Relaxed structures from a DFT study of a free-standing 1.12 nm thick (111) film of RuAl (Pm-3m); 13 atomic layers, both faces Al-terminated

They can include metastable forms, forms that only their symmetry keeps from distorting, and reference structures, such as a clean host or a free molecule. Many lattices were held, and may come from another functional.

A film (7 Al and 6 Ru atoms), relaxed in PBEsol:
13
Lattice="4.2186 0 0 2.1093 3.6534 0 0 0 25.3" pbc="T T F"
Al 0 0 7.625
Ru 2.109 1.218 8.363
Al 4.219 2.436 9.215
Ru 0 0 10.102
Al 2.109 1.218 10.942
Ru 4.219 2.436 11.771
Al 0 0 12.65
Ru 2.109 1.218 13.529
Al 4.219 2.436 14.358
Ru 0 0 15.198
Al 2.109 1.218 16.085
Ru 4.219 2.436 16.937
Al 0 0 17.675

A film (7 Al and 6 Ru atoms), relaxed in r2SCAN:
13
Lattice="4.2186 0 0 2.1093 3.6534 0 0 0 25.3" pbc="T T F"
Al 0 0 7.634
Ru 2.109 1.218 8.304
Al 4.219 2.436 9.223
Ru 0 0 10.084
Al 2.109 1.218 10.925
Ru 4.219 2.436 11.771
Al 0 0 12.65
Ru 2.109 1.218 13.53
Al 4.219 2.436 14.375
Ru 0 0 15.216
Al 2.109 1.218 16.077
Ru 4.219 2.436 16.996
Al 0 0 17.666
